Relaxed structures from a DFT study of GaCl3 adsorbed on hydroxylated wurtzite ZnO(10-10), with 3.0 terminal OH, 3.0 bridging OH and 3.0 H2O per nm²

They can include metastable forms and reference structures, such as a clean host or a free molecule. Learned potentials proposed many of the starting structures, and made any amorphous part.

A slab (Cl3GaH32O80Zn64), relaxed in r2SCAN+rVV10 with the first 88 atoms held:
180
Lattice="12.9027 0 0 0 10.3924 0 0 0 35" pbc="T T F"
H 1.854 4.167 5.003
H 8.318 4.17 5.008
H 1.847 9.373 5
H 8.319 9.37 5.009
H 6.069 4.037 5.57
H 12.515 4.037 5.569
H 6.075 9.238 5.571
H 12.517 9.236 5.568
O 1.286 4.003 5.761
O 5.088 4.026 5.765
O 7.744 4.007 5.762
O 11.533 4.026 5.764
O 1.282 9.206 5.76
O 5.092 9.226 5.764
O 7.747 9.205 5.763
O 11.533 9.224 5.76
H 4.942 3.122 6.176
H 11.389 3.121 6.174
H 4.946 8.321 6.171
H 11.388 8.32 6.169
H 1.544 2.453 6.562
H 7.999 2.456 6.565
H 1.546 7.647 6.561
H 8.002 7.651 6.565
O 4.84 1.925 7.349
O 11.291 1.925 7.347
Zn 1.596 5.087 7.326
Zn 8.048 5.091 7.327
O 4.841 7.121 7.347
O 11.292 7.121 7.347
Zn 1.595 10.286 7.326
Zn 8.048 10.287 7.33
Zn 4.858 0.016 7.388
Zn 11.307 0.016 7.384
O 1.598 1.899 7.387
O 8.049 1.902 7.389
Zn 4.857 5.213 7.388
Zn 11.308 5.212 7.388
O 1.599 7.095 7.386
O 8.051 7.097 7.39
Zn 3.285 2.573 8.286
Zn 6.37 2.577 8.334
Zn 9.738 2.574 8.288
Zn 12.822 2.575 8.333
O 3.223 4.545 8.29
O 9.675 4.546 8.292
Zn 3.287 7.769 8.285
Zn 6.372 7.772 8.333
Zn 9.739 7.77 8.288
Zn 12.823 7.772 8.332
O 3.223 9.742 8.289
O 9.676 9.742 8.292
O 0.008 4.541 8.365
O 6.46 4.542 8.366
O 0.007 9.737 8.365
O 6.46 9.737 8.367
O 3.217 1.942 10.145
O 9.669 1.943 10.146
O 3.217 7.139 10.144
O 9.669 7.139 10.147
O 0 1.941 10.18
O 6.451 1.942 10.181
Zn 0.002 5.164 10.217
Zn 3.221 5.161 10.169
Zn 6.453 5.164 10.218
Zn 9.673 5.161 10.171
O 0 7.138 10.18
O 6.451 7.138 10.181
Zn 0.001 10.359 10.217
Zn 3.221 10.357 10.169
Zn 6.452 10.36 10.218
Zn 9.673 10.357 10.171
Zn 1.617 2.58 11.08
Zn 4.825 2.575 11.082
Zn 8.068 2.58 11.08
Zn 11.278 2.576 11.082
O 1.624 4.546 11.136
O 4.824 4.545 11.131
O 8.075 4.546 11.136
O 11.277 4.545 11.132
Zn 1.617 7.777 11.079
Zn 4.826 7.771 11.081
Zn 8.068 7.777 11.08
Zn 11.279 7.772 11.082
O 1.623 9.742 11.136
O 4.824 9.74 11.131
O 8.075 9.743 11.136
O 11.276 9.74 11.132
Zn 4.847 0 12.975
O 1.607 1.963 12.952
O 4.851 1.968 12.966
O 8.039 1.961 12.957
O 11.285 1.957 12.954
Zn 1.599 5.195 12.982
Zn 4.848 5.18 12.986
Zn 8.064 5.189 12.99
Zn 11.287 5.183 12.985
O 1.596 7.164 12.95
O 4.846 7.157 12.957
O 8.05 7.16 12.951
O 11.29 7.156 12.955
Zn 1.607 10.389 12.981
Zn 8.062 10.386 12.988
Zn 11.286 10.378 12.986
Zn 3.221 2.599 13.878
Zn 6.455 2.588 13.947
Zn 9.661 2.576 13.893
Zn 12.895 2.58 13.902
O 9.673 4.55 13.898
O 0.001 4.556 13.918
O 3.215 4.567 13.889
O 6.459 4.562 13.931
Zn 3.216 7.773 13.865
Zn 6.455 7.765 13.918
Zn 9.668 7.78 13.886
Zn 12.894 7.775 13.916
O 3.232 9.75 13.899
O 6.443 9.749 13.937
O 0.008 9.751 13.914
O 9.668 9.753 13.908
Zn 3.211 0.035 15.704
O 3.208 1.971 15.729
O 9.643 1.959 15.735
Zn 3.279 5.196 15.735
O 9.655 7.142 15.723
O 3.201 7.177 15.723
Zn 6.485 0.028 15.758
O 6.448 1.97 15.835
O 12.899 1.955 15.768
Zn 6.404 5.168 15.804
Zn 9.753 5.178 15.75
Zn 12.825 5.182 15.779
O 6.452 7.163 15.801
O 12.897 7.152 15.786
Zn 9.756 10.391 15.764
Zn 12.828 10.379 15.773
Zn 11.265 2.615 16.702
Zn 4.812 2.652 16.749
O 1.612 4.521 16.69
O 8.087 4.503 16.688
O 11.288 4.523 16.72
O 4.814 4.558 16.685
Zn 4.818 7.695 16.707
Zn 11.258 7.808 16.707
O 1.623 9.702 16.69
O 4.83 9.697 16.696
O 8.068 9.684 16.695
O 11.294 9.712 16.71
Zn 1.595 2.529 16.755
Zn 1.599 7.697 16.773
Zn 8.086 7.695 16.796
Zn 8.074 2.514 16.868
H 1.665 5.074 17.517
H 8.127 5.054 17.519
H 4.785 10.215 17.534
H 1.635 10.272 17.513
H 8.181 10.283 17.512
H 11.286 0.534 17.924
H 11.188 5.719 17.92
H 4.738 5.717 18.017
O 8.521 1.268 18.265
O 1.859 1.37 18.269
O 11.118 1.436 18.316
O 4.432 1.462 18.301
O 1.933 6.609 18.321
O 8.388 6.578 18.323
O 11.037 6.624 18.318
H 3.418 1.418 18.389
O 4.559 6.633 18.367
H 10.125 1.4 18.49
H 3.568 6.632 18.543
H 10.055 6.626 18.522
H 8.018 1.331 19.086
H 1.455 1.592 19.114
H 7.839 6.714 19.101
H 1.388 6.759 19.098
Cl 6.492 3.58 19.44
Ga 5.178 1.894 19.961
Cl 6.362 0.161 20.507
Cl 3.565 2.421 21.276

A slab (Cl3GaH32O80Zn64), relaxed in r2SCAN+rVV10 with the first 88 atoms held:
180
Lattice="12.9027 0 0 0 10.3924 0 0 0 35" pbc="T T F"
H 1.854 4.167 5.003
H 8.318 4.17 5.008
H 1.847 9.373 5
H 8.319 9.37 5.009
H 6.069 4.037 5.57
H 12.515 4.037 5.569
H 6.075 9.238 5.571
H 12.517 9.236 5.568
O 1.286 4.003 5.761
O 5.088 4.026 5.765
O 7.744 4.007 5.762
O 11.533 4.026 5.764
O 1.282 9.206 5.76
O 5.092 9.226 5.764
O 7.747 9.205 5.763
O 11.533 9.224 5.76
H 4.942 3.122 6.176
H 11.389 3.121 6.174
H 4.946 8.321 6.171
H 11.388 8.32 6.169
H 1.544 2.453 6.562
H 7.999 2.456 6.565
H 1.546 7.647 6.561
H 8.002 7.651 6.565
O 4.84 1.925 7.349
O 11.291 1.925 7.347
Zn 1.596 5.087 7.326
Zn 8.048 5.091 7.327
O 4.841 7.121 7.347
O 11.292 7.121 7.347
Zn 1.595 10.286 7.326
Zn 8.048 10.287 7.33
Zn 4.858 0.016 7.388
Zn 11.307 0.016 7.384
O 1.598 1.899 7.387
O 8.049 1.902 7.389
Zn 4.857 5.213 7.388
Zn 11.308 5.212 7.388
O 1.599 7.095 7.386
O 8.051 7.097 7.39
Zn 3.285 2.573 8.286
Zn 6.37 2.577 8.334
Zn 9.738 2.574 8.288
Zn 12.822 2.575 8.333
O 3.223 4.545 8.29
O 9.675 4.546 8.292
Zn 3.287 7.769 8.285
Zn 6.372 7.772 8.333
Zn 9.739 7.77 8.288
Zn 12.823 7.772 8.332
O 3.223 9.742 8.289
O 9.676 9.742 8.292
O 0.008 4.541 8.365
O 6.46 4.542 8.366
O 0.007 9.737 8.365
O 6.46 9.737 8.367
O 3.217 1.942 10.145
O 9.669 1.943 10.146
O 3.217 7.139 10.144
O 9.669 7.139 10.147
O 0 1.941 10.18
O 6.451 1.942 10.181
Zn 0.002 5.164 10.217
Zn 3.221 5.161 10.169
Zn 6.453 5.164 10.218
Zn 9.673 5.161 10.171
O 0 7.138 10.18
O 6.451 7.138 10.181
Zn 0.001 10.359 10.217
Zn 3.221 10.357 10.169
Zn 6.452 10.36 10.218
Zn 9.673 10.357 10.171
Zn 1.617 2.58 11.08
Zn 4.825 2.575 11.082
Zn 8.068 2.58 11.08
Zn 11.278 2.576 11.082
O 1.624 4.546 11.136
O 4.824 4.545 11.131
O 8.075 4.546 11.136
O 11.277 4.545 11.132
Zn 1.617 7.777 11.079
Zn 4.826 7.771 11.081
Zn 8.068 7.777 11.08
Zn 11.279 7.772 11.082
O 1.623 9.742 11.136
O 4.824 9.74 11.131
O 8.075 9.743 11.136
O 11.276 9.74 11.132
O 1.596 1.967 12.951
O 4.846 1.96 12.958
O 8.05 1.965 12.952
O 11.29 1.961 12.955
Zn 1.608 5.194 12.981
Zn 4.848 5.198 12.976
Zn 8.062 5.19 12.988
Zn 11.286 5.183 12.986
O 1.607 7.159 12.951
O 4.851 7.165 12.966
O 8.037 7.157 12.958
O 11.285 7.153 12.953
Zn 1.599 10.391 12.982
Zn 4.848 10.376 12.986
Zn 8.064 10.385 12.99
Zn 11.286 10.38 12.984
Zn 3.216 2.578 13.866
Zn 6.455 2.569 13.919
Zn 9.668 2.585 13.887
Zn 12.894 2.579 13.915
O 0.008 4.556 13.913
O 3.233 4.554 13.9
O 6.444 4.554 13.938
O 9.668 4.558 13.908
Zn 3.222 7.796 13.878
Zn 6.455 7.784 13.949
Zn 9.661 7.773 13.892
Zn 12.896 7.777 13.9
O 9.673 9.746 13.898
O 0.001 9.753 13.918
O 3.215 9.764 13.889
O 6.458 9.759 13.932
Zn 3.28 0.001 15.735
O 9.656 1.945 15.723
O 3.201 1.981 15.724
Zn 3.211 5.232 15.704
O 3.208 7.168 15.729
O 9.646 7.156 15.733
O 6.452 1.967 15.802
O 12.897 1.957 15.786
Zn 6.484 5.226 15.759
Zn 9.757 5.197 15.764
Zn 12.828 5.183 15.771
O 6.448 7.167 15.839
O 12.899 7.152 15.765
Zn 6.404 10.364 15.806
Zn 9.753 10.374 15.75
Zn 12.826 10.38 15.778
Zn 4.817 2.5 16.708
Zn 11.259 2.612 16.707
O 1.622 4.506 16.69
O 4.83 4.502 16.697
O 8.069 4.49 16.695
O 11.295 4.516 16.71
Zn 11.267 7.813 16.699
O 1.613 9.718 16.688
O 8.087 9.7 16.69
O 11.289 9.72 16.72
O 4.814 9.755 16.688
Zn 1.599 2.502 16.774
Zn 8.087 2.499 16.796
Zn 1.594 7.726 16.753
Zn 4.811 7.848 16.756
Zn 8.077 7.71 16.866
H 4.782 5.02 17.535
H 1.631 5.078 17.512
H 8.183 5.084 17.512
H 1.666 10.27 17.516
H 8.129 10.253 17.52
H 11.192 0.523 17.92
H 11.294 5.733 17.921
H 4.739 0.523 18.019
O 1.933 1.412 18.321
O 8.39 1.383 18.323
O 11.041 1.428 18.319
O 8.534 6.469 18.264
O 1.85 6.567 18.269
O 11.127 6.634 18.314
O 4.42 6.657 18.301
O 4.56 1.439 18.368
H 3.404 6.615 18.388
H 3.568 1.437 18.543
H 10.059 1.43 18.524
H 10.133 6.598 18.488
H 7.836 1.516 19.098
H 1.386 1.56 19.098
H 8.034 6.53 19.088
H 1.435 6.786 19.109
Cl 6.472 8.775 19.453
Ga 5.169 7.076 19.963
Cl 6.362 5.339 20.484
Cl 3.556 7.574 21.287

A slab (Cl3GaH32O80Zn64), relaxed in r2SCAN+rVV10 with the first 88 atoms held:
180
Lattice="12.9027 0 0 0 10.3924 0 0 0 35" pbc="T T F"
H 1.854 4.167 5.003
H 8.318 4.17 5.008
H 1.847 9.373 5
H 8.319 9.37 5.009
H 6.069 4.037 5.57
H 12.515 4.037 5.569
H 6.075 9.238 5.571
H 12.517 9.236 5.568
O 1.286 4.003 5.761
O 5.088 4.026 5.765
O 7.744 4.007 5.762
O 11.533 4.026 5.764
O 1.282 9.206 5.76
O 5.092 9.226 5.764
O 7.747 9.205 5.763
O 11.533 9.224 5.76
H 4.942 3.122 6.176
H 11.389 3.121 6.174
H 4.946 8.321 6.171
H 11.388 8.32 6.169
H 1.544 2.453 6.562
H 7.999 2.456 6.565
H 1.546 7.647 6.561
H 8.002 7.651 6.565
O 4.84 1.925 7.349
O 11.291 1.925 7.347
Zn 1.596 5.087 7.326
Zn 8.048 5.091 7.327
O 4.841 7.121 7.347
O 11.292 7.121 7.347
Zn 1.595 10.286 7.326
Zn 8.048 10.287 7.33
Zn 4.858 0.016 7.388
Zn 11.307 0.016 7.384
O 1.598 1.899 7.387
O 8.049 1.902 7.389
Zn 4.857 5.213 7.388
Zn 11.308 5.212 7.388
O 1.599 7.095 7.386
O 8.051 7.097 7.39
Zn 3.285 2.573 8.286
Zn 6.37 2.577 8.334
Zn 9.738 2.574 8.288
Zn 12.822 2.575 8.333
O 3.223 4.545 8.29
O 9.675 4.546 8.292
Zn 3.287 7.769 8.285
Zn 6.372 7.772 8.333
Zn 9.739 7.77 8.288
Zn 12.823 7.772 8.332
O 3.223 9.742 8.289
O 9.676 9.742 8.292
O 0.008 4.541 8.365
O 6.46 4.542 8.366
O 0.007 9.737 8.365
O 6.46 9.737 8.367
O 3.217 1.942 10.145
O 9.669 1.943 10.146
O 3.217 7.139 10.144
O 9.669 7.139 10.147
O 0 1.941 10.18
O 6.451 1.942 10.181
Zn 0.002 5.164 10.217
Zn 3.221 5.161 10.169
Zn 6.453 5.164 10.218
Zn 9.673 5.161 10.171
O 0 7.138 10.18
O 6.451 7.138 10.181
Zn 0.001 10.359 10.217
Zn 3.221 10.357 10.169
Zn 6.452 10.36 10.218
Zn 9.673 10.357 10.171
Zn 1.617 2.58 11.08
Zn 4.825 2.575 11.082
Zn 8.068 2.58 11.08
Zn 11.278 2.576 11.082
O 1.624 4.546 11.136
O 4.824 4.545 11.131
O 8.075 4.546 11.136
O 11.277 4.545 11.132
Zn 1.617 7.777 11.079
Zn 4.826 7.771 11.081
Zn 8.068 7.777 11.08
Zn 11.279 7.772 11.082
O 1.623 9.742 11.136
O 4.824 9.74 11.131
O 8.075 9.743 11.136
O 11.276 9.74 11.132
O 1.593 1.955 12.949
O 4.836 1.955 12.942
O 8.055 7.159 12.949
Zn 11.288 -0.001 12.982
O 8.073 1.958 12.957
O 11.286 1.968 12.971
Zn 1.615 5.196 12.983
Zn 4.838 5.188 12.982
Zn 8.063 5.188 12.988
Zn 11.284 5.177 12.988
O 1.597 7.165 12.95
O 4.84 7.159 12.953
O 11.29 7.156 12.96
Zn 1.602 10.381 12.992
Zn 4.843 10.377 12.982
Zn 8.072 10.383 12.994
Zn 0.005 2.585 13.911
Zn 3.219 2.586 13.868
Zn 6.447 2.592 13.881
Zn 9.665 2.57 13.927
O 9.67 4.541 13.907
O 0.007 4.56 13.915
O 3.219 4.557 13.897
O 6.452 4.567 13.911
Zn 0 7.775 13.905
Zn 3.22 7.778 13.884
Zn 6.449 7.767 13.919
Zn 9.662 7.789 13.87
O 3.218 9.75 13.889
O 6.462 9.742 13.902
O 9.694 9.768 13.953
O 12.885 9.756 13.953
Zn 3.32 0.004 15.732
O 3.208 1.96 15.706
O 6.435 1.951 15.721
Zn 9.708 5.21 15.748
O 3.201 7.15 15.724
O 9.636 7.185 15.72
O 9.684 1.933 15.812
O 12.897 1.951 15.794
Zn 3.301 5.187 15.75
Zn 6.382 5.19 15.783
Zn 12.872 5.203 15.768
O 0.012 7.187 15.792
O 6.447 7.159 15.788
Zn 6.388 10.38 15.76
Zn 9.695 10.369 15.803
Zn 12.878 10.389 15.792
Zn 11.279 2.692 16.645
O 8.058 4.48 16.636
Zn 4.832 2.622 16.67
O 1.616 4.503 16.683
O 4.833 4.528 16.714
O 11.289 4.585 16.666
Zn 11.261 7.681 16.681
Zn 4.814 7.814 16.703
O 1.639 9.711 16.664
O 4.84 9.722 16.705
O 8.055 9.707 16.7
Zn 1.637 2.508 16.778
Zn 8.025 2.502 16.79
Zn 1.639 7.712 16.806
Zn 8.041 7.721 16.816
O 11.296 9.693 16.858
H 8.129 4.939 17.515
H 1.672 5.071 17.508
H 1.718 10.244 17.502
H 7.996 10.316 17.52
H 4.78 0.517 17.866
H 4.753 5.728 17.922
H 11.143 5.696 17.94
O 7.871 1.324 18.29
O 2.047 1.418 18.297
O 4.665 1.423 18.285
O 1.937 6.545 18.302
O 4.588 6.632 18.316
O 8.381 6.559 18.283
O 10.977 6.599 18.335
H 3.683 1.446 18.502
H 3.605 6.621 18.508
H 9.972 6.61 18.491
H 7 1.363 18.702
Ga 11.346 10.024 18.695
Cl 11.539 1.872 18.875
H 1.482 1.493 19.071
H 7.888 6.696 19.096
H 1.387 6.753 19.064
H 8.626 2.709 19.274
O 8.78 3.673 19.324
Cl 0.262 9.182 19.524
Cl 9.6 9.341 19.717
H 9.524 3.79 19.92
